Relaxed point defects in Sb2Be (C2/c)

Each is one defect in a periodic cell, named by the atoms that it adds and removes. Nearby atoms may have rearranged, and its site needn't be the most stable one. Unless it was free, the lattice is the bulk crystal's, which may come from another functional.

One Be vacancy (Be15Sb32, charge -2), relaxed in r2SCAN+rVV10:
47
Lattice="-2.9708 5.9348 -8.8016 -2.9708 -5.9348 -8.8016 -11.8739 0 -0.0036" pbc="T T T"
Sb -6.671 -0.987 -15.407
Sb -12.587 -0.51 -15.432
Be -8.181 -2.237 -13.924
Be -11.127 0.734 -13.927
Sb -14.122 -2.24 -13.76
Sb -5.218 0.723 -13.678
Sb -9.618 -0.723 -12.712
Sb -12.572 2.266 -12.695
Be -15.576 -0.747 -12.486
Be -6.724 2.174 -12.459
Sb -11.359 -2.198 -11.032
Sb -4.961 -2.229 -10.986
Sb -14.074 0.519 -11.016
Sb -5.445 3.714 -10.997
Sb -8.314 1.041 -10.928
Sb -10.805 3.554 -10.859
Be -3.694 -3.7 -9.49
Be -12.542 -0.664 -9.487
Be -6.683 5.199 -9.474
Sb -6.709 -0.709 -9.364
Sb -12.59 5.179 -9.359
Sb -9.663 -3.704 -9.338
Sb -3.717 2.216 -9.338
Sb -10.973 0.893 -8.39
Sb -8.25 3.654 -8.369
Sb -5.169 -5.185 -8.289
Sb -14.063 -2.188 -8.286
Be -11.149 -5.204 -8.08
Be -8.161 -2.194 -8.11
Be -5.225 0.733 -8.086
Be -14.078 3.718 -8.117
Sb -12.827 2.165 -6.671
Sb -12.401 -3.728 -6.574
Sb -6.91 -3.71 -6.631
Sb -9.692 -0.956 -6.631
Sb -3.734 -0.519 -6.605
Sb -6.497 2.235 -6.623
Be -11.138 -2.218 -5.104
Be -2.222 0.725 -5.137
Sb -5.213 -2.243 -4.899
Sb -8.168 0.696 -4.903
Sb -12.626 -0.743 -3.894
Sb -3.7 2.214 -3.901
Be -9.645 2.215 -3.72
Be -6.717 -0.786 -3.631
Sb -5.193 0.498 -2.19
Sb -11.139 0.977 -2.205

One Be vacancy (Be15Sb32, charge -1, atomic moments summing to 0.5 μB), relaxed in r2SCAN+rVV10:
47
Lattice="-2.9708 5.9348 -8.8016 -2.9708 -5.9348 -8.8016 -11.8739 0 -0.0036" pbc="T T T"
Sb -6.667 -0.992 -15.408
Sb -12.608 -0.512 -15.423
Be -8.181 -2.229 -13.93
Be -11.123 0.747 -13.925
Sb -14.117 -2.235 -13.745
Sb -5.213 0.726 -13.682
Sb -9.622 -0.727 -12.716
Sb -12.579 2.264 -12.69
Be -15.58 -0.752 -12.481
Be -6.726 2.162 -12.466
Sb -11.35 -2.2 -11.031
Sb -4.966 -2.222 -10.98
Sb -14.068 0.527 -11.005
Sb -5.446 3.702 -11.004
Sb -8.321 1.04 -10.931
Sb -10.812 3.578 -10.868
Be -3.707 -3.718 -9.491
Be -12.525 -0.674 -9.503
Be -6.701 5.175 -9.495
Sb -6.714 -0.714 -9.373
Sb -12.596 5.179 -9.362
Sb -9.657 -3.711 -9.338
Sb -3.717 2.218 -9.331
Sb -10.928 0.927 -8.386
Sb -5.188 -5.2 -8.274
Sb -14.058 -2.18 -8.282
Sb -8.257 3.657 -8.308
Be -11.158 -5.196 -8.091
Be -8.159 -2.193 -8.118
Be -5.228 0.73 -8.102
Be -14.074 3.724 -8.118
Sb -12.816 2.178 -6.668
Sb -12.395 -3.725 -6.577
Sb -6.914 -3.706 -6.631
Sb -9.692 -0.959 -6.643
Sb -3.728 -0.517 -6.61
Sb -6.495 2.196 -6.612
Be -11.138 -2.203 -5.1
Be -2.216 0.737 -5.136
Sb -5.204 -2.244 -4.911
Sb -8.175 0.689 -4.896
Sb -12.629 -0.74 -3.887
Sb -3.7 2.22 -3.901
Be -9.644 2.207 -3.711
Be -6.714 -0.799 -3.646
Sb -5.198 0.505 -2.205
Sb -11.142 0.977 -2.203

One Sb vacancy (Be16Sb31, charge +1), loosely relaxed in r2SCAN+rVV10:
47
Lattice="-2.9708 5.9348 -8.8016 -2.9708 -5.9348 -8.8016 -11.8739 0 -0.0036" pbc="T T T"
Be -14.347 0.49 -16.657
Sb -6.665 -0.971 -15.434
Sb -12.555 -0.529 -15.416
Be -8.155 -2.214 -13.953
Be -11.11 0.744 -13.92
Sb -14.062 -2.231 -13.718
Sb -5.196 0.729 -13.702
Sb -9.662 -0.805 -12.702
Sb -12.596 2.225 -12.7
Be -15.578 -0.759 -12.505
Be -6.653 2.217 -12.48
Sb -11.252 -2.364 -11.026
Sb -4.98 -2.25 -11.042
Sb -14.062 0.48 -11.03
Sb -8.205 0.973 -11.039
Sb -10.871 3.718 -11.028
Sb -5.464 3.777 -10.989
Be -12.522 -0.839 -9.572
Be -3.729 -3.717 -9.52
Be -9.67 2.205 -9.512
Be -6.763 5.284 -9.547
Sb -6.663 -0.725 -9.401
Sb -3.691 2.216 -9.355
Sb -12.652 5.165 -9.419
Sb -5.197 -5.191 -8.325
Sb -14.098 -2.227 -8.319
Sb -11.144 0.727 -8.321
Sb -8.155 3.707 -8.318
Be -5.194 0.742 -8.128
Be -14.088 3.725 -8.122
Be -7.921 -2.027 -7.876
Sb -12.414 -3.683 -6.594
Sb -6.831 -3.739 -6.573
Sb -9.679 -0.991 -6.619
Sb -3.699 -0.51 -6.645
Sb -12.837 2.213 -6.624
Sb -6.45 2.204 -6.63
Be -11.149 -2.219 -5.095
Be -2.248 0.749 -5.127
Sb -5.154 -2.172 -4.88
Sb -8.142 0.699 -4.939
Sb -12.649 -0.739 -3.91
Sb -3.795 2.183 -3.84
Be -9.596 2.168 -3.717
Be -6.598 -0.647 -3.605
Sb -11.161 0.992 -2.249
Sb -5.47 0.848 -1.991

One Sb vacancy (Be16Sb31, charge -3), relaxed in r2SCAN+rVV10:
47
Lattice="-2.9708 5.9348 -8.8016 -2.9708 -5.9348 -8.8016 -11.8739 0 -0.0036" pbc="T T T"
Sb -6.692 -0.989 -15.392
Sb -12.706 -0.57 -15.393
Be -8.177 -2.36 -13.978
Be -11.165 0.706 -13.978
Sb -14.306 -2.186 -13.582
Sb -5.275 0.732 -13.627
Sb -9.622 -0.74 -12.789
Sb -12.619 2.202 -12.697
Be -6.796 2.193 -12.45
Be -4.097 -0.776 -12.073
Sb -11.364 -2.194 -11.063
Sb -14.137 0.519 -10.959
Sb -8.17 0.85 -10.951
Sb -10.915 3.74 -10.986
Sb -5.429 3.708 -11.038
Sb -5.469 -1.475 -9.883
Be -9.679 2.205 -9.59
Be -12.617 -0.755 -9.512
Be -6.713 5.202 -9.546
Sb -9.576 -3.658 -9.391
Be -3.925 -3.483 -9.443
Sb -12.669 5.301 -9.368
Sb -3.714 2.252 -9.287
Be -7.771 -2.182 -8.444
Sb -5.197 -5.203 -8.297
Sb -14.089 -2.284 -8.252
Sb -11.125 0.752 -8.309
Sb -8.203 3.661 -8.314
Be -5.078 0.462 -8.246
Be -11.112 -5.164 -8.105
Be -14.071 3.777 -8.103
Sb -9.472 -0.993 -6.778
Sb -6.909 -3.715 -6.651
Sb -6.408 2.06 -6.738
Sb -3.636 -0.505 -6.552
Sb -12.875 2.204 -6.612
Sb -12.371 -3.762 -6.532
Be -11.044 -2.205 -5.182
Be -2.231 0.745 -5.076
Sb -5.228 -2.224 -4.903
Sb -8.204 0.768 -4.946
Sb -12.581 -0.727 -3.944
Sb -3.604 2.301 -3.85
Be -6.734 -0.723 -3.705
Be -9.725 2.252 -3.694
Sb -5.169 0.533 -2.296
Sb -11.308 1.123 -2.18

One interstitial Sb atom (Be16Sb33, charge +1), loosely relaxed in r2SCAN+rVV10:
49
Lattice="-2.9708 5.9348 -8.8016 -2.9708 -5.9348 -8.8016 -11.8739 0 -0.0036" pbc="T T T"
Sb -12.735 -0.595 -15.351
Sb -6.595 -1.02 -15.342
Be -8.16 -2.204 -13.89
Be -11.241 0.647 -13.81
Sb -14.193 -2.282 -13.672
Sb -5.167 0.766 -13.692
Sb -9.647 -0.732 -12.721
Sb -12.602 2.268 -12.66
Be -15.582 -0.703 -12.468
Be -6.64 2.227 -12.524
Sb -11.425 -2.178 -11.085
Sb -8.255 1.084 -11.095
Sb -4.989 -2.145 -10.973
Sb -14.1 0.544 -10.982
Sb -5.398 3.684 -11.048
Sb -10.914 3.765 -10.96
Be -12.571 -0.682 -9.556
Be -6.755 5.121 -9.616
Be -9.677 2.249 -9.494
Sb -9.731 -3.638 -9.37
Be -3.742 -3.598 -9.416
Sb -6.716 -0.567 -9.392
Sb -3.699 2.264 -9.316
Sb -12.621 5.236 -9.277
Sb -5.106 -5.438 -8.384
Sb -11.075 0.717 -8.29
Sb -8.198 3.707 -8.254
Be -8.195 -2.168 -8.208
Sb -14.022 -2.11 -8.219
Be -11.137 -5.172 -8.06
Be -14.056 3.707 -8.109
Be -5.181 0.806 -8.047
Sb -5.516 -2.596 -7.422
Sb -7.52 -4.457 -7.124
Sb -12.361 -3.671 -6.567
Sb -9.59 -0.987 -6.584
Sb -12.812 2.211 -6.65
Sb -6.473 2.256 -6.562
Sb -3.541 -0.264 -6.523
Be -11.106 -2.177 -5.08
Be -2.078 0.879 -5.013
Sb -8.186 0.776 -4.884
Sb -5.027 -2.012 -4.752
Sb -12.565 -0.692 -3.851
Sb -3.684 2.274 -3.859
Be -6.716 -0.662 -3.654
Be -9.698 2.224 -3.694
Sb -5.215 0.572 -2.192
Sb -11.148 1.02 -2.116

One interstitial Sb atom (Be16Sb33, charge -1), loosely relaxed in r2SCAN+rVV10:
49
Lattice="-2.9708 5.9348 -8.8016 -2.9708 -5.9348 -8.8016 -11.8739 0 -0.0036" pbc="T T T"
Sb -6.705 -0.946 -15.417
Sb -12.725 -0.595 -15.307
Be -8.191 -2.197 -13.958
Be -11.164 0.784 -13.979
Sb -14.242 -2.304 -13.624
Sb -5.322 0.697 -13.587
Sb -9.595 -0.617 -12.819
Sb -12.653 2.245 -12.702
Be -15.684 -0.754 -12.415
Be -6.707 2.255 -12.431
Sb -11.527 -1.951 -11.33
Sb -14.202 0.566 -10.997
Sb -8.234 1.043 -10.983
Sb -5.362 3.679 -10.993
Sb -10.955 3.751 -10.991
Sb -5.053 -2.218 -10.919
Be -12.695 -0.637 -9.589
Be -6.643 5.129 -9.585
Be -3.753 -3.7 -9.478
Be -9.718 2.272 -9.501
Sb -6.796 -0.712 -9.3
Sb -3.752 2.218 -9.266
Sb -12.659 5.213 -9.29
Sb -8.71 -4.7 -8.941
Sb -10.741 -2.846 -8.919
Sb -5.225 -5.207 -8.334
Sb -14.125 -2.212 -8.286
Sb -11.181 0.787 -8.319
Sb -8.2 3.72 -8.288
Be -8.302 -2.194 -8.145
Be -5.279 0.727 -8.051
Be -14.126 3.72 -8.092
Be -11.21 -5.213 -8.007
Sb -6.907 -3.655 -6.655
Sb -9.668 -0.889 -6.573
Sb -3.746 -0.501 -6.59
Sb -12.88 2.224 -6.643
Sb -6.507 2.241 -6.573
Sb -12.522 -3.755 -6.451
Be -2.216 0.738 -5.159
Be -11.181 -2.191 -5.102
Sb -5.214 -2.212 -4.879
Sb -8.202 0.821 -4.853
Sb -3.674 2.283 -3.986
Sb -12.618 -0.703 -3.885
Be -6.796 -0.765 -3.766
Be -9.715 2.218 -3.678
Sb -5.01 0.267 -2.57
Sb -11.15 1.022 -2.15

One interstitial Sb atom (Be16Sb33, charge -3), loosely relaxed in r2SCAN+rVV10:
49
Lattice="-2.9708 5.9348 -8.8016 -2.9708 -5.9348 -8.8016 -11.8739 0 -0.0036" pbc="T T T"
Sb -6.738 -1.027 -15.457
Sb -12.571 -0.603 -15.322
Be -8.201 -2.255 -13.953
Be -11.079 0.792 -13.959
Sb -14.164 -2.312 -13.671
Sb -5.329 0.618 -13.633
Sb -9.529 -0.626 -12.774
Sb -12.547 2.311 -12.736
Be -15.639 -0.792 -12.453
Be -6.653 2.249 -12.454
Sb -11.606 -1.902 -11.463
Sb -14.138 0.599 -11.091
Sb -10.833 3.723 -10.966
Sb -5.378 3.711 -11.041
Sb -4.974 -2.286 -10.949
Sb -8.109 1.017 -10.948
Be -12.699 -0.58 -9.634
Be -6.67 5.146 -9.607
Be -3.765 -3.768 -9.473
Be -9.611 2.251 -9.488
Sb -6.616 -0.713 -9.275
Sb -3.743 2.236 -9.312
Sb -12.563 5.12 -9.25
Sb -9.24 -4.033 -9.136
Sb -11.925 -2.973 -8.766
Sb -14.571 -1.846 -8.52
Sb -11.181 0.81 -8.359
Sb -5.257 -5.23 -8.328
Sb -8.131 3.698 -8.298
Be -8.116 -2.174 -8.135
Be -14.138 3.68 -8.122
Be -11.036 -5.357 -7.985
Be -5.202 0.787 -8
Sb -6.909 -3.655 -6.667
Sb -9.781 -1.046 -6.748
Sb -12.916 2.211 -6.643
Sb -6.502 2.218 -6.569
Sb -3.761 -0.387 -6.445
Sb -12.116 -4.079 -6.106
Be -11.118 -2.157 -5.055
Be -2.155 0.752 -5.07
Sb -8.244 0.674 -4.994
Sb -5.19 -2.25 -4.869
Sb -3.716 2.239 -3.941
Sb -12.534 -0.678 -3.809
Be -9.661 2.154 -3.75
Be -6.74 -0.753 -3.732
Sb -5.148 0.395 -2.343
Sb -10.996 1.04 -2.055

One interstitial Sb atom (Be16Sb33, charge -2, atomic moments summing to 0.5 μB), loosely relaxed in r2SCAN+rVV10:
49
Lattice="-2.9708 5.9348 -8.8016 -2.9708 -5.9348 -8.8016 -11.8739 0 -0.0036" pbc="T T T"
Be -14.001 0.54 -16.766
Sb -6.734 -1.028 -15.45
Sb -12.545 -0.631 -15.302
Be -8.2 -2.262 -13.942
Be -11.065 0.786 -13.946
Sb -14.183 -2.32 -13.673
Sb -5.331 0.629 -13.653
Sb -9.519 -0.632 -12.754
Sb -12.531 2.323 -12.738
Be -15.652 -0.786 -12.463
Be -6.655 2.253 -12.466
Sb -11.638 -1.877 -11.467
Sb -14.155 0.624 -11.114
Sb -4.985 -2.285 -10.952
Sb -8.108 1.013 -10.954
Sb -10.838 3.721 -10.955
Sb -5.391 3.727 -11.034
Be -12.691 -0.549 -9.651
Be -6.676 5.157 -9.578
Be -3.759 -3.766 -9.476
Be -9.6 2.252 -9.485
Sb -6.625 -0.716 -9.286
Sb -3.754 2.245 -9.329
Sb -12.569 5.111 -9.242
Sb -9.275 -4.035 -9.102
Sb -11.959 -2.991 -8.786
Sb -14.572 -1.799 -8.568
Sb -11.165 0.811 -8.365
Sb -5.242 -5.226 -8.312
Sb -8.118 3.688 -8.28
Be -8.11 -2.174 -8.121
Be -14.142 3.674 -8.124
Be -5.191 0.774 -8.023
Sb -9.777 -1.038 -6.75
Sb -6.893 -3.66 -6.66
Sb -12.904 2.202 -6.655
Sb -6.489 2.2 -6.578
Sb -3.74 -0.386 -6.443
Sb -12.092 -4.089 -6.127
Be -11.108 -2.155 -5.055
Be -2.143 0.758 -5.055
Sb -8.245 0.674 -4.998
Sb -5.193 -2.238 -4.88
Sb -3.723 2.225 -3.924
Sb -12.53 -0.682 -3.805
Be -9.674 2.15 -3.757
Be -6.753 -0.759 -3.737
Sb -5.175 0.399 -2.329
Sb -10.995 1.031 -2.049

Be in place of one Sb atom (Be17Sb31, charge -3), loosely relaxed in r2SCAN+rVV10:
48
Lattice="-2.9708 5.9348 -8.8016 -2.9708 -5.9348 -8.8016 -11.8739 0 -0.0036" pbc="T T T"
Sb -12.662 -0.422 -15.509
Sb -6.687 -0.965 -15.393
Be -11.125 0.727 -13.977
Be -8.179 -2.201 -13.875
Sb -14.032 -2.219 -13.702
Sb -5.173 0.754 -13.73
Sb -9.735 -0.789 -12.658
Sb -12.605 2.226 -12.722
Be -15.579 -0.744 -12.502
Be -6.669 2.205 -12.505
Sb -4.993 -2.22 -11.012
Sb -14.069 0.488 -11.005
Sb -8.192 0.949 -11.038
Sb -10.919 3.728 -10.993
Sb -5.44 3.731 -11.031
Sb -11.155 -2.434 -10.739
Be -12.567 -0.801 -9.565
Be -6.725 5.238 -9.586
Be -3.731 -3.724 -9.52
Be -9.663 2.203 -9.515
Be -9.648 -3.724 -9.305
Sb -6.722 -0.766 -9.302
Sb -3.711 2.213 -9.332
Sb -12.621 5.206 -9.301
Sb -5.223 -5.205 -8.303
Be -11.04 -5.082 -8.301
Be -8.258 -2.316 -8.264
Sb -14.103 -2.217 -8.286
Sb -11.135 0.71 -8.289
Sb -8.167 3.728 -8.293
Be -5.219 0.733 -8.089
Be -14.096 3.715 -8.09
Sb -12.319 -3.747 -6.694
Sb -6.99 -3.672 -6.699
Sb -9.58 -1.018 -6.661
Sb -3.733 -0.522 -6.593
Sb -12.822 2.234 -6.591
Sb -6.47 2.228 -6.585
Be -11.123 -2.217 -5.167
Be -2.249 0.758 -5.117
Sb -5.219 -2.234 -4.876
Sb -8.162 0.733 -4.868
Sb -12.616 -0.738 -3.94
Sb -3.765 2.179 -3.833
Be -6.618 -0.672 -3.601
Be -9.556 2.271 -3.604
Sb -11.13 0.967 -2.224
Sb -5.389 0.71 -1.957

Sb in place of one Be atom (Be15Sb33, charge +1), loosely relaxed in r2SCAN+rVV10:
48
Lattice="-2.9708 5.9348 -8.8016 -2.9708 -5.9348 -8.8016 -11.8739 0 -0.0036" pbc="T T T"
Sb -6.679 -0.986 -15.431
Sb -12.607 -0.512 -15.397
Be -11.103 0.734 -13.953
Be -8.144 -2.231 -13.949
Sb -5.25 0.757 -13.704
Sb -14.115 -2.14 -13.624
Sb -9.569 -0.7 -12.773
Sb -12.554 2.264 -12.753
Be -15.694 -0.74 -12.486
Be -6.683 2.248 -12.47
Sb -11.101 -2.581 -11.374
Sb -14.261 0.669 -11.15
Sb -5.008 -2.227 -10.983
Sb -8.159 0.98 -10.987
Sb -10.923 3.747 -10.999
Sb -5.403 3.699 -10.983
Be -3.795 -3.784 -9.575
Be -9.606 2.298 -9.566
Sb -12.486 -0.864 -9.543
Be -6.667 5.196 -9.543
Sb -9.6 -3.755 -9.283
Sb -6.677 -0.726 -9.297
Sb -12.614 5.198 -9.303
Sb -3.712 2.269 -9.219
Sb -5.218 -5.229 -8.29
Sb -8.137 3.733 -8.297
Be -11.131 -5.218 -8.086
Sb -14.333 -2.435 -8.066
Be -8.146 -2.212 -8.129
Be -5.211 0.738 -8.067
Be -14.066 3.74 -8.082
Sb -10.995 1.044 -8.049
Sb -9.671 -1.041 -6.659
Sb -12.363 -3.771 -6.564
Sb -6.88 -3.69 -6.626
Sb -6.469 2.231 -6.612
Sb -3.743 -0.452 -6.534
Sb -12.876 2.313 -6.506
Be -11.149 -2.218 -5.131
Be -2.193 0.734 -5.07
Sb -8.198 0.725 -4.975
Sb -5.235 -2.198 -4.856
Sb -12.602 -0.767 -3.883
Sb -3.716 2.22 -3.889
Be -9.76 2.117 -3.814
Be -6.726 -0.686 -3.683
Sb -5.189 0.474 -2.209
Sb -11.134 0.961 -2.196

Sb in place of one Be atom (Be15Sb33, charge +3), relaxed in r2SCAN+rVV10:
48
Lattice="-2.9708 5.9348 -8.8016 -2.9708 -5.9348 -8.8016 -11.8739 0 -0.0036" pbc="T T T"
Sb -6.698 -0.964 -15.404
Sb -12.634 -0.498 -15.401
Be -8.164 -2.213 -13.908
Be -11.145 0.744 -13.935
Sb -14.127 -2.193 -13.715
Sb -5.259 0.739 -13.696
Sb -9.583 -0.655 -12.758
Sb -12.549 2.307 -12.721
Be -15.689 -0.785 -12.522
Be -6.686 2.245 -12.484
Sb -11.136 -2.431 -11.227
Sb -14.345 0.763 -11.188
Sb -5.003 -2.207 -10.96
Sb -8.151 0.984 -10.988
Sb -10.919 3.772 -10.96
Sb -5.448 3.751 -11.006
Be -3.783 -3.76 -9.553
Be -9.618 2.283 -9.565
Sb -12.637 -0.743 -9.543
Be -6.695 5.214 -9.508
Sb -9.613 -3.748 -9.263
Sb -6.697 -0.723 -9.299
Sb -12.645 5.222 -9.306
Sb -3.791 2.304 -9.243
Sb -5.221 -5.199 -8.272
Sb -8.163 3.73 -8.251
Be -11.161 -5.211 -8.085
Be -8.144 -2.2 -8.106
Be -5.245 0.742 -8.068
Sb -10.953 0.957 -8.052
Be -14.104 3.764 -8.108
Sb -14.328 -2.411 -8.003
Sb -6.904 -3.693 -6.603
Sb -9.614 -1.023 -6.556
Sb -6.474 2.235 -6.57
Sb -12.353 -3.767 -6.52
Sb -3.792 -0.43 -6.508
Sb -12.934 2.293 -6.547
Be -11.162 -2.188 -5.073
Be -2.234 0.75 -5.055
Sb -5.242 -2.218 -4.869
Sb -8.164 0.734 -4.9
Sb -12.626 -0.721 -3.871
Sb -3.72 2.256 -3.856
Be -9.73 2.163 -3.762
Be -6.702 -0.704 -3.656
Sb -5.188 0.515 -2.195
Sb -11.151 0.974 -2.194

Sb in place of one Be atom (Be15Sb33, charge -1), loosely relaxed in r2SCAN+rVV10:
48
Lattice="-2.9708 5.9348 -8.8016 -2.9708 -5.9348 -8.8016 -11.8739 0 -0.0036" pbc="T T T"
Sb -6.678 -1.011 -15.422
Sb -12.714 -0.347 -15.281
Be -8.148 -2.265 -13.952
Be -11.085 0.781 -13.927
Sb -5.164 0.73 -13.754
Sb -14.107 -2.223 -13.654
Sb -9.688 -0.827 -12.823
Sb -12.665 2.149 -12.707
Be -6.566 2.3 -12.608
Be -15.62 -0.735 -12.461
Sb -7.959 0.803 -11.297
Sb -11.125 4.031 -11.22
Sb -11.33 -2.253 -11.022
Sb -4.989 -2.217 -10.977
Sb -14.125 0.446 -10.976
Sb -5.387 3.7 -11.018
Be -12.695 -0.883 -9.56
Be -6.608 5.242 -9.598
Be -3.761 -3.722 -9.536
Sb -9.685 2.203 -9.54
Sb -9.626 -3.71 -9.305
Sb -6.665 -0.724 -9.282
Sb -3.674 2.227 -9.298
Sb -12.639 5.279 -9.204
Sb -5.154 -5.22 -8.321
Sb -14.208 -2.261 -8.308
Be -11.145 -5.111 -8.071
Be -8.139 -2.24 -8.118
Be -5.194 0.784 -8.113
Be -14.07 3.693 -8.089
Sb -8.028 4.012 -8.099
Sb -11.356 0.362 -8.029
Sb -6.858 -3.727 -6.656
Sb -12.403 -3.638 -6.623
Sb -3.723 -0.446 -6.611
Sb -12.866 2.217 -6.556
Sb -6.43 2.24 -6.62
Sb -9.582 -1.15 -6.499
Be -11.164 -2.268 -5.074
Be -2.229 0.721 -5.089
Sb -5.187 -2.196 -4.92
Sb -8.163 0.759 -4.946
Sb -12.595 -0.744 -3.902
Sb -3.707 2.215 -3.9
Be -6.607 -0.627 -3.757
Be -9.627 2.204 -3.681
Sb -5.19 0.507 -2.205
Sb -11.141 0.997 -2.174

Sb in place of one Be atom (Be15Sb33, charge -3), loosely relaxed in r2SCAN+rVV10:
48
Lattice="-2.9708 5.9348 -8.8016 -2.9708 -5.9348 -8.8016 -11.8739 0 -0.0036" pbc="T T T"
Sb -6.675 -0.93 -15.393
Sb -12.643 -0.432 -15.438
Be -11.18 0.832 -13.997
Be -8.179 -2.173 -13.939
Sb -14.12 -2.152 -13.667
Sb -5.141 0.736 -13.623
Sb -9.628 -0.608 -12.839
Sb -12.665 2.258 -12.712
Be -6.658 2.251 -12.498
Be -15.578 -0.724 -12.375
Sb -11.141 -2.441 -11.355
Sb -8.176 1.048 -11.012
Sb -5.413 3.707 -11.024
Sb -10.936 3.783 -10.988
Sb -4.998 -2.175 -10.948
Sb -14.062 0.476 -10.93
Be -3.867 -3.789 -9.589
Be -9.619 2.345 -9.582
Be -6.693 5.134 -9.546
Sb -9.609 -3.739 -9.306
Sb -6.703 -0.667 -9.29
Sb -3.713 2.241 -9.266
Sb -12.66 5.25 -9.312
Sb -12.393 -1.218 -9.057
Sb -5.286 -5.271 -8.318
Sb -8.177 3.731 -8.317
Be -8.18 -2.187 -8.152
Be -11.166 -5.166 -8.102
Be -5.261 0.824 -8.054
Sb -10.933 1.066 -8.06
Be -14.131 3.77 -8.111
Sb -2.779 -2.624 -7.831
Sb -6.928 -3.663 -6.678
Sb -12.33 -3.728 -6.556
Sb -9.658 -1.035 -6.625
Sb -12.925 2.34 -6.565
Sb -6.466 2.281 -6.568
Sb -3.809 -0.314 -6.504
Be -11.178 -2.184 -5.136
Be -2.236 0.821 -5.093
Sb -5.204 -2.172 -4.862
Sb -8.165 0.723 -4.93
Sb -12.634 -0.695 -3.926
Sb -3.768 2.271 -3.884
Be -9.727 2.166 -3.81
Be -6.708 -0.701 -3.651
Sb -5.186 0.44 -2.196
Sb -11.163 1.05 -2.211

Sb in place of one Be atom (Be15Sb33, charge +2, atomic moments summing to 0.4 μB), loosely relaxed in r2SCAN+rVV10:
48
Lattice="-2.9708 5.9348 -8.8016 -2.9708 -5.9348 -8.8016 -11.8739 0 -0.0036" pbc="T T T"
Sb -6.698 -0.971 -15.414
Sb -12.631 -0.499 -15.39
Be -8.161 -2.21 -13.918
Be -11.133 0.748 -13.934
Sb -14.134 -2.166 -13.659
Sb -5.256 0.757 -13.691
Sb -9.589 -0.67 -12.753
Sb -12.557 2.296 -12.722
Be -15.701 -0.76 -12.496
Be -6.688 2.253 -12.468
Sb -11.141 -2.492 -11.292
Sb -14.325 0.732 -11.17
Sb -5.007 -2.21 -10.957
Sb -8.163 0.99 -10.982
Sb -5.433 3.735 -10.983
Sb -10.924 3.769 -10.968
Be -3.796 -3.768 -9.552
Be -9.611 2.304 -9.555
Sb -12.581 -0.781 -9.541
Be -6.688 5.217 -9.517
Sb -9.625 -3.739 -9.276
Sb -6.696 -0.72 -9.294
Sb -12.638 5.217 -9.298
Sb -3.764 2.29 -9.234
Sb -5.225 -5.208 -8.274
Sb -8.153 3.746 -8.262
Be -11.154 -5.206 -8.079
Be -8.16 -2.2 -8.114
Be -5.235 0.744 -8.061
Be -14.098 3.755 -8.096
Sb -14.338 -2.415 -8.033
Sb -10.96 1.02 -8.033
Sb -6.904 -3.685 -6.612
Sb -9.651 -1.02 -6.598
Sb -6.473 2.242 -6.581
Sb -12.36 -3.752 -6.537
Sb -3.774 -0.441 -6.516
Sb -12.918 2.308 -6.526
Be -11.159 -2.192 -5.088
Be -2.227 0.752 -5.055
Sb -8.181 0.735 -4.925
Sb -5.247 -2.203 -4.85
Sb -12.625 -0.733 -3.868
Sb -3.728 2.249 -3.857
Be -9.751 2.141 -3.781
Be -6.716 -0.686 -3.654
Sb -5.198 0.509 -2.186
Sb -11.151 0.974 -2.186

Sb in place of one Be atom (Be15Sb33, charge -2, atomic moments summing to 0.4 μB), loosely relaxed in r2SCAN+rVV10:
48
Lattice="-2.9708 5.9348 -8.8016 -2.9708 -5.9348 -8.8016 -11.8739 0 -0.0036" pbc="T T T"
Sb -6.67 -0.947 -15.398
Sb -12.655 -0.434 -15.422
Be -11.179 0.813 -13.98
Be -8.161 -2.191 -13.942
Sb -14.134 -2.14 -13.655
Sb -5.182 0.734 -13.627
Sb -9.605 -0.624 -12.855
Sb -12.66 2.241 -12.692
Be -6.677 2.243 -12.476
Be -15.606 -0.722 -12.376
Sb -11.104 -2.503 -11.426
Sb -8.197 1.031 -10.993
Sb -5.403 3.699 -11.007
Sb -10.958 3.797 -10.983
Sb -5.015 -2.181 -10.935
Sb -14.072 0.472 -10.938
Be -3.842 -3.77 -9.555
Be -9.622 2.375 -9.579
Be -6.659 5.164 -9.535
Sb -9.613 -3.755 -9.328
Sb -6.713 -0.668 -9.284
Sb -3.701 2.222 -9.27
Sb -12.661 5.257 -9.296
Sb -12.245 -1.151 -9.169
Sb -5.258 -5.236 -8.291
Sb -8.167 3.764 -8.31
Be -8.194 -2.189 -8.166
Be -11.182 -5.15 -8.087
Be -5.267 0.816 -8.051
Be -14.125 3.764 -8.118
Sb -14.499 -2.447 -8.005
Sb -10.931 1.122 -8.023
Sb -6.941 -3.663 -6.669
Sb -9.689 -1.045 -6.64
Sb -6.482 2.279 -6.564
Sb -12.388 -3.732 -6.534
Sb -3.84 -0.35 -6.489
Sb -12.943 2.338 -6.541
Be -11.186 -2.209 -5.116
Be -2.249 0.785 -5.081
Sb -8.188 0.708 -4.936
Sb -5.231 -2.193 -4.848
Sb -12.637 -0.714 -3.912
Sb -3.765 2.253 -3.876
Be -9.761 2.141 -3.824
Be -6.718 -0.698 -3.649
Sb -5.179 0.425 -2.192
Sb -11.17 1.029 -2.194
